Relaxed structures from a DFT study of interstitial Ni at the As core of the 30° Shockley partial in GaAs (F-43m)

They can include metastable forms and reference structures, such as a clean host or a free molecule. Learned potentials proposed many of the starting structures, and made any amorphous part.

The defect in the dipole's cell (As288Ga288Ni), relaxed in r2SCAN:
577
Lattice="21.4436 -19.6645 0.9696 20.3312 19.6645 -0.8532 0 0 16.0337" pbc="T T T"
As 12.496 9.411 -0.362
Ga 28.722 10.222 -0.285
As 17.194 6.131 -0.185
As 24.151 6.121 -0.152
Ga 19.516 6.941 -0.152
Ga 26.457 6.935 -0.205
As 19.489 9.394 -0.164
As 26.426 9.386 -0.208
Ga 14.831 10.218 -0.234
Ga 21.806 10.207 -0.157
As 14.856 12.678 -0.206
As 21.914 2.85 -0.072
Ga 17.262 3.68 -0.119
Ga 24.218 3.669 -0.098
As 21.806 12.662 -0.121
Ga 17.188 13.489 -0.132
Ga 24.116 13.479 -0.148
As 24.143 15.934 -0.073
Ga 22.026 0.399 0.045
As 17.252 15.944 -0.046
Ga 19.582 16.778 -0.019
As 12.957 -0.471 0.139
Ga 15.204 0.398 0.062
Ga 26.86 -2.857 0.236
Ga 12.99 -2.925 0.296
As 31.642 -3.584 0.394
Ga 10.728 -6.308 0.481
Ga 31.622 -6.065 0.493
As 10.758 -3.898 0.506
As 8.39 -7.009 0.599
Ga 6.106 -2.889 0.725
Ga 33.999 -2.806 0.86
As 6.134 -0.414 0.873
Ga 3.896 0.445 0.974
As 41.223 -0.423 1.098
Ga 38.933 0.411 1.159
As 4.227 2.887 1.196
As 34.161 -0.365 1.279
Ga 6.603 3.666 1.272
As 6.639 6.131 1.358
Ga 34.488 3.746 1.505
As 34.526 6.188 1.536
Ga 8.975 6.936 1.559
Ga 11.328 10.257 1.616
As 11.471 2.818 1.714
As 32.189 2.995 1.674
As 13.695 6.134 1.722
Ga 29.908 6.994 1.672
As 29.891 9.433 1.696
Ga 13.774 3.679 1.824
Ga 27.679 3.677 1.85
As 27.621 6.133 1.791
Ga 16.022 6.949 1.805
As 16.003 9.405 1.784
As 22.96 9.387 1.843
Ga 18.328 10.215 1.838
Ga 25.27 10.199 1.805
As 25.261 12.65 1.837
As 9.565 -0.642 1.87
As 18.435 2.856 1.911
As 25.382 2.855 1.91
Ga 20.747 3.67 1.92
As 20.68 6.122 1.861
Ga 22.992 6.935 1.853
As 18.34 12.67 1.875
Ga 20.66 13.488 1.894
As 23.219 -0.42 2.047
As 30.041 -0.408 1.954
Ga 25.519 0.403 2.008
As 20.71 15.943 1.977
Ga 23.025 16.775 1.959
As 16.281 -0.419 2.118
Ga 11.758 0.392 2.076
Ga 18.577 0.407 2.07
As 18.73 -16.789 2.207
Ga 21.041 -15.958 2.173
As 21.105 -13.503 2.249
As 21.043 -3.686 2.19
Ga 16.411 -2.871 2.221
Ga 23.355 -2.871 2.191
Ga 16.497 -12.67 2.312
Ga 23.425 -12.684 2.257
As 16.502 -10.22 2.336
As 23.448 -10.227 2.286
Ga 18.81 -9.406 2.29
Ga 25.773 -9.414 2.328
As 18.789 -6.954 2.274
As 25.766 -6.957 2.303
Ga 21.1 -6.138 2.256
As 14.119 -3.71 2.314
As 28.051 -3.677 2.283
Ga 30.372 -2.82 2.319
Ga 14.157 -6.163 2.357
Ga 28.091 -6.132 2.375
Ga 32.169 0.654 2.376
As 30.448 -10.253 2.481
Ga 11.877 -9.446 2.47
As 11.863 -7.004 2.503
As 32.793 -6.932 2.534
Ga 9.555 -3.028 2.454
Ga 7.231 -6.206 2.62
As 7.245 -3.763 2.676
Ga 35.135 -6.148 2.756
As 35.19 -3.691 2.842
Ga 7.48 0.407 2.779
Ga 37.546 -2.889 2.937
As 2.824 -0.425 2.98
Ga 0.542 0.421 3.037
As 37.789 -0.436 3.146
Ga 35.506 0.366 3.243
As 7.81 2.821 3.265
As 35.615 2.855 3.46
Ga 10.183 3.592 3.617
As 10.165 6.076 3.59
Ga 33.379 6.987 3.562
As 12.495 9.409 3.648
Ga 31.083 3.846 3.689
As 31.05 6.26 3.68
Ga 12.494 6.935 3.698
Ga 28.736 10.22 3.721
As 28.841 2.86 3.841
As 17.193 6.127 3.826
Ga 26.465 6.946 3.8
As 19.491 9.394 3.844
As 26.432 9.397 3.799
Ga 14.828 10.222 3.776
As 14.847 12.684 3.805
As 14.948 2.852 3.863
As 21.918 2.853 3.934
Ga 17.268 3.673 3.902
Ga 24.221 3.67 3.908
As 24.159 6.124 3.854
Ga 19.515 6.94 3.859
Ga 21.808 10.21 3.851
As 21.816 12.666 3.885
Ga 17.179 13.489 3.882
Ga 24.129 13.485 3.859
As 24.177 15.944 3.932
Ga 22.062 0.403 4.042
Ga 28.912 0.38 3.979
As 17.233 15.945 3.974
Ga 19.561 16.776 3.995
As 19.768 -0.418 4.064
As 26.627 -0.421 4.056
Ga 15.064 0.406 4.093
As 22.184 -16.782 4.17
Ga 17.577 -15.964 4.229
Ga 24.514 -15.95 4.175
As 17.579 -3.692 4.221
As 24.53 -3.692 4.218
Ga 19.88 -2.87 4.186
As 12.74 -0.437 4.198
As 17.638 -13.506 4.298
As 24.582 -13.496 4.264
Ga 19.948 -12.684 4.261
Ga 26.916 -12.688 4.321
As 19.964 -10.227 4.291
As 26.95 -10.225 4.344
Ga 22.28 -9.41 4.286
As 15.329 -6.966 4.345
As 22.265 -6.956 4.269
Ga 17.632 -6.144 4.281
Ga 24.585 -6.144 4.292
Ga 12.944 -2.886 4.307
Ga 26.847 -2.864 4.251
As 13.05 -10.243 4.441
Ga 15.349 -9.414 4.353
As 29.296 -6.929 4.406
As 31.659 -3.582 4.398
Ga 29.282 -9.402 4.456
Ga 10.675 -6.157 4.5
Ga 31.628 -6.064 4.498
As 10.648 -3.682 4.527
As 8.384 -6.997 4.608
Ga 6.165 -2.906 4.727
As 6.393 -0.441 4.834
Ga 34.039 -2.844 4.853
Ga 4.075 0.418 4.944
Ga 32.255 0.65 4.859
As 41.148 -0.424 5.13
Ga 38.861 0.415 5.203
As 4.246 2.876 5.195
As 34.378 -0.431 5.274
Ga 6.595 3.682 5.252
As 6.645 6.143 5.358
Ga 34.509 3.751 5.484
As 34.534 6.192 5.545
As 32.227 2.974 5.638
Ga 8.984 6.937 5.551
Ga 11.327 10.26 5.622
As 11.39 2.786 5.716
As 13.678 6.116 5.733
Ga 29.903 7.002 5.711
As 29.89 9.439 5.716
Ga 13.728 3.652 5.821
Ga 27.671 3.682 5.828
As 27.617 6.137 5.799
Ga 16.011 6.938 5.813
As 15.998 9.396 5.79
Ga 18.326 10.209 5.845
Ga 25.27 10.196 5.815
As 30.242 -0.35 5.948
As 18.447 2.857 5.922
As 25.376 2.855 5.919
Ga 20.756 3.671 5.93
As 20.684 6.123 5.869
Ga 22.995 6.934 5.858
As 22.961 9.386 5.851
As 25.257 12.646 5.851
As 18.342 12.665 5.879
Ga 20.662 13.486 5.897
Ga 18.598 0.407 6.043
Ga 25.483 0.402 6.047
As 20.715 15.942 5.975
Ga 23.03 16.781 5.953
As 16.308 -0.423 6.066
As 23.194 -0.423 6.074
As 18.714 -16.787 6.219
Ga 21.03 -15.955 6.183
As 21.041 -3.687 6.205
Ga 16.414 -2.875 6.214
Ga 23.351 -2.873 6.203
As 21.099 -13.499 6.258
Ga 16.503 -12.668 6.318
Ga 23.418 -12.675 6.266
As 16.504 -10.219 6.349
As 23.448 -10.219 6.294
Ga 18.812 -9.406 6.301
Ga 25.775 -9.405 6.336
As 18.788 -6.954 6.289
As 25.774 -6.947 6.31
Ga 21.099 -6.14 6.268
As 14.123 -3.71 6.291
As 28.074 -3.655 6.286
Ga 30.4 -2.782 6.317
Ga 11.628 0.383 6.27
Ga 11.878 -9.451 6.447
As 11.869 -7.011 6.448
Ga 14.163 -6.163 6.351
Ga 28.101 -6.115 6.38
As 30.449 -10.252 6.485
As 32.789 -6.929 6.544
Ga 7.228 -6.216 6.637
Ga 9.524 -3.012 6.638
As 7.225 -3.775 6.719
Ga 35.13 -6.145 6.776
As 35.174 -3.687 6.878
As 2.862 -0.417 6.919
Ga 37.525 -2.877 6.958
Ga 0.575 0.422 6.993
Ga 7.347 0.436 6.951
As 37.703 -0.418 7.202
As 9.515 -0.614 7.256
Ga 35.408 0.444 7.334
As 7.755 2.858 7.278
As 35.598 2.901 7.48
Ga 10.146 3.61 7.623
As 10.151 6.09 7.596
Ga 33.372 6.991 7.569
Ga 31.085 3.727 7.675
As 31.07 6.179 7.678
Ga 12.486 6.938 7.704
As 12.493 9.411 7.654
Ga 28.724 10.221 7.732
As 28.813 2.884 7.84
As 17.197 6.134 7.833
Ga 26.458 6.935 7.812
As 26.427 9.386 7.809
Ga 14.829 10.217 7.782
As 14.855 12.678 7.81
Ga 28.999 0.44 7.912
As 14.952 2.854 7.856
As 21.918 2.851 7.947
Ga 17.265 3.683 7.901
Ga 24.221 3.67 7.92
As 24.152 6.122 7.865
Ga 19.518 6.942 7.866
As 19.49 9.395 7.853
Ga 21.806 10.207 7.86
As 21.806 12.662 7.895
Ga 17.187 13.489 7.885
Ga 24.115 13.477 7.868
As 24.137 15.932 7.943
As 26.699 -0.409 8.033
As 17.25 15.944 7.97
Ga 19.58 16.778 7.998
As 19.729 -0.417 8.082
Ga 15.216 0.415 8.071
Ga 22.029 0.399 8.062
As 22.189 -16.782 8.168
Ga 17.576 -15.959 8.245
Ga 24.516 -15.952 8.174
As 17.565 -3.688 8.231
As 24.541 -3.684 8.225
Ga 19.869 -2.868 8.196
As 12.969 -0.453 8.16
As 17.637 -13.502 8.309
As 24.584 -13.497 8.262
Ga 19.948 -12.682 8.273
Ga 26.916 -12.689 8.324
As 19.968 -10.226 8.3
Ga 22.284 -9.407 8.297
As 22.271 -6.953 8.278
Ga 17.621 -6.141 8.292
Ga 24.591 -6.138 8.299
Ga 12.989 -2.915 8.309
Ga 26.86 -2.856 8.252
As 26.948 -10.225 8.351
Ga 15.338 -9.414 8.362
As 15.314 -6.962 8.355
As 29.291 -6.926 8.412
As 31.642 -3.582 8.41
As 13.03 -10.224 8.451
Ga 29.279 -9.397 8.457
Ga 10.731 -6.307 8.493
Ga 31.622 -6.063 8.509
As 10.76 -3.897 8.504
As 8.393 -7.01 8.615
Ga 6.1 -2.9 8.738
Ga 33.999 -2.806 8.877
As 6.139 -0.425 8.88
Ga 3.899 0.445 8.983
As 41.219 -0.423 9.116
Ga 38.93 0.412 9.177
As 4.213 2.888 9.212
As 34.161 -0.364 9.296
Ga 6.572 3.694 9.268
As 6.63 6.153 9.374
Ga 34.489 3.746 9.523
As 34.527 6.188 9.555
Ga 8.969 6.958 9.55
Ga 11.327 10.261 9.63
As 11.421 2.823 9.688
As 32.19 2.995 9.692
As 13.689 6.135 9.735
Ga 29.909 6.994 9.69
As 29.892 9.434 9.713
As 9.583 -0.618 9.784
Ga 13.74 3.68 9.813
As 27.622 6.134 9.808
Ga 16.019 6.948 9.821
As 16.001 9.404 9.801
Ga 25.271 10.201 9.822
As 18.437 2.857 9.927
As 25.383 2.855 9.928
Ga 20.749 3.671 9.937
Ga 27.68 3.678 9.867
As 20.681 6.123 9.878
Ga 22.994 6.936 9.87
As 22.962 9.389 9.86
Ga 18.327 10.214 9.855
As 18.34 12.67 9.891
As 25.263 12.652 9.853
Ga 20.659 13.487 9.91
As 30.042 -0.407 9.971
Ga 25.52 0.403 10.026
As 20.709 15.943 9.994
Ga 23.024 16.774 9.975
As 16.286 -0.417 10.127
As 23.22 -0.42 10.065
Ga 11.762 0.41 10.088
Ga 18.582 0.408 10.085
As 18.726 -16.789 10.223
Ga 21.036 -15.956 10.188
As 21.044 -3.686 10.208
Ga 16.413 -2.87 10.235
Ga 23.356 -2.871 10.208
As 21.104 -13.502 10.265
Ga 16.498 -12.67 10.329
Ga 23.423 -12.682 10.273
As 23.448 -10.226 10.303
Ga 18.811 -9.406 10.307
Ga 25.772 -9.409 10.343
As 18.79 -6.954 10.292
As 25.766 -6.954 10.32
Ga 21.102 -6.138 10.274
As 14.12 -3.706 10.325
As 28.051 -3.676 10.3
Ga 30.372 -2.82 10.337
As 16.503 -10.221 10.353
Ga 14.158 -6.16 10.371
Ga 28.091 -6.131 10.392
Ga 9.555 -3.006 10.431
Ga 32.169 0.655 10.394
As 30.443 -10.237 10.488
Ga 11.877 -9.443 10.487
As 11.863 -6.999 10.518
As 32.793 -6.929 10.55
Ga 7.235 -6.204 10.633
As 7.253 -3.761 10.685
Ga 35.135 -6.147 10.773
Ga 7.495 0.418 10.764
As 35.19 -3.69 10.859
Ga 37.546 -2.889 10.954
As 2.827 -0.425 10.99
Ga 0.545 0.42 11.051
As 37.789 -0.436 11.164
Ga 35.506 0.366 11.261
As 7.79 2.837 11.251
As 35.616 2.855 11.477
Ga 10.147 3.647 11.583
As 10.151 6.115 11.579
Ga 33.379 6.988 11.579
Ga 31.084 3.846 11.707
As 31.05 6.261 11.697
Ga 12.491 6.94 11.71
As 12.495 9.413 11.663
Ga 28.737 10.223 11.737
As 17.191 6.126 11.842
Ga 26.465 6.947 11.817
As 26.433 9.399 11.815
Ga 14.828 10.225 11.792
As 14.847 12.686 11.822
As 14.93 2.853 11.858
As 28.841 2.861 11.859
Ga 17.257 3.673 11.91
Ga 24.221 3.67 11.926
As 24.16 6.124 11.871
Ga 19.513 6.939 11.875
As 19.49 9.394 11.861
Ga 21.808 10.209 11.868
As 21.816 12.666 11.902
Ga 17.18 13.49 11.899
Ga 24.129 13.485 11.875
As 24.178 15.943 11.948
Ga 28.913 0.38 11.996
As 21.919 2.853 11.951
As 17.235 15.945 11.991
Ga 19.563 16.776 12.013
As 19.767 -0.418 12.082
As 26.627 -0.421 12.074
Ga 15.073 0.41 12.099
Ga 22.061 0.402 12.06
As 22.177 -16.782 12.184
Ga 17.577 -15.964 12.247
Ga 24.502 -15.95 12.191
As 17.579 -3.691 12.237
As 24.531 -3.692 12.236
Ga 19.88 -2.869 12.203
As 12.753 -0.432 12.194
As 17.639 -13.505 12.315
As 24.58 -13.495 12.279
Ga 19.949 -12.684 12.279
Ga 26.91 -12.677 12.338
As 19.965 -10.227 12.308
Ga 22.281 -9.41 12.304
As 22.265 -6.956 12.287
Ga 17.632 -6.143 12.298
Ga 24.586 -6.144 12.31
Ga 12.952 -2.882 12.319
Ga 26.848 -2.865 12.269
As 26.947 -10.217 12.361
Ga 15.349 -9.414 12.369
As 15.328 -6.965 12.36
As 29.297 -6.928 12.423
As 31.659 -3.581 12.416
As 13.05 -10.241 12.458
Ga 29.282 -9.401 12.472
Ga 10.672 -6.143 12.51
Ga 31.628 -6.063 12.516
As 10.646 -3.658 12.519
As 8.384 -6.993 12.624
Ga 6.166 -2.909 12.733
As 6.406 -0.45 12.823
Ga 34.04 -2.844 12.87
Ga 32.255 0.65 12.877
Ga 4.086 0.415 12.95
As 41.152 -0.424 13.146
Ga 38.865 0.415 13.22
As 4.236 2.873 13.204
Ga 6.578 3.679 13.237
As 34.378 -0.431 13.292
As 6.637 6.14 13.368
Ga 34.51 3.752 13.502
As 11.368 2.861 13.645
As 34.535 6.192 13.562
Ga 8.974 6.935 13.555
Ga 11.327 10.259 13.639
As 32.228 2.974 13.655
As 13.674 6.11 13.746
Ga 29.903 7.004 13.728
As 29.889 9.441 13.733
Ga 13.747 3.642 13.842
Ga 27.671 3.682 13.845
As 27.617 6.138 13.816
Ga 16.007 6.937 13.829
As 15.998 9.396 13.806
Ga 25.269 10.195 13.832
As 18.44 2.856 13.932
As 25.375 2.855 13.936
Ga 20.751 3.67 13.944
As 20.682 6.122 13.885
Ga 22.994 6.934 13.875
As 22.96 9.386 13.868
Ga 18.325 10.208 13.862
As 25.255 12.645 13.868
As 18.343 12.665 13.896
Ga 20.663 13.487 13.914
As 30.242 -0.351 13.965
As 20.719 15.943 13.992
Ga 23.035 16.782 13.971
As 16.301 -0.421 14.082
As 23.193 -0.423 14.092
Ga 18.593 0.407 14.06
Ga 25.482 0.402 14.064
As 18.715 -16.787 14.238
Ga 21.031 -15.956 14.203
As 21.04 -3.687 14.222
Ga 16.412 -2.874 14.229
Ga 23.351 -2.873 14.221
As 21.101 -13.5 14.276
Ga 16.504 -12.667 14.335
Ga 23.42 -12.676 14.283
As 23.449 -10.22 14.312
Ga 18.812 -9.405 14.319
As 18.787 -6.953 14.306
As 25.775 -6.947 14.33
Ga 21.099 -6.139 14.286
As 14.12 -3.712 14.307
As 28.074 -3.657 14.305
Ga 30.401 -2.783 14.335
Ga 11.665 0.366 14.251
As 16.504 -10.218 14.366
Ga 25.776 -9.406 14.357
Ga 14.162 -6.164 14.365
Ga 28.103 -6.118 14.4
As 30.448 -10.254 14.504
Ga 11.876 -9.444 14.462
As 11.864 -7.002 14.461
As 32.789 -6.931 14.562
Ga 7.225 -6.216 14.654
As 7.222 -3.774 14.732
Ga 9.533 -3.052 14.65
Ga 35.13 -6.146 14.793
Ni 9.681 1.515 14.764
As 35.175 -3.687 14.895
As 2.873 -0.416 14.933
Ga 7.327 0.407 14.95
Ga 37.526 -2.877 14.975
Ga 0.583 0.42 15.008
As 37.705 -0.418 15.219
As 7.736 2.861 15.255
As 9.471 -0.685 15.407
Ga 35.41 0.444 15.351
As 35.599 2.901 15.498
As 10.152 6.108 15.617
Ga 33.371 6.992 15.585
Ga 10.247 3.664 15.689
Ga 31.085 3.727 15.692
As 31.069 6.18 15.695
Ga 12.497 6.938 15.722
Ga 28.999 0.44 15.929
As 14.949 2.841 15.883
As 28.813 2.884 15.856
As 26.699 -0.409 16.05
As 19.725 -0.417 16.1
As 22.194 -16.784 16.187
Ga 24.524 -15.955 16.193
As 17.561 -3.686 16.248
As 24.541 -3.684 16.242
Ga 19.866 -2.868 16.212
Ga 17.578 -15.959 16.263
As 17.638 -13.502 16.327
As 24.586 -13.5 16.28
Ga 19.948 -12.682 16.29
Ga 26.921 -12.698 16.343
As 19.968 -10.226 16.317
Ga 22.284 -9.408 16.314
As 22.271 -6.954 16.295
Ga 17.619 -6.14 16.308
Ga 24.591 -6.139 16.317
As 26.951 -10.232 16.371
Ga 15.337 -9.413 16.378
As 15.312 -6.961 16.372
As 29.293 -6.933 16.433
As 13.028 -10.222 16.465
Ga 29.281 -9.407 16.481
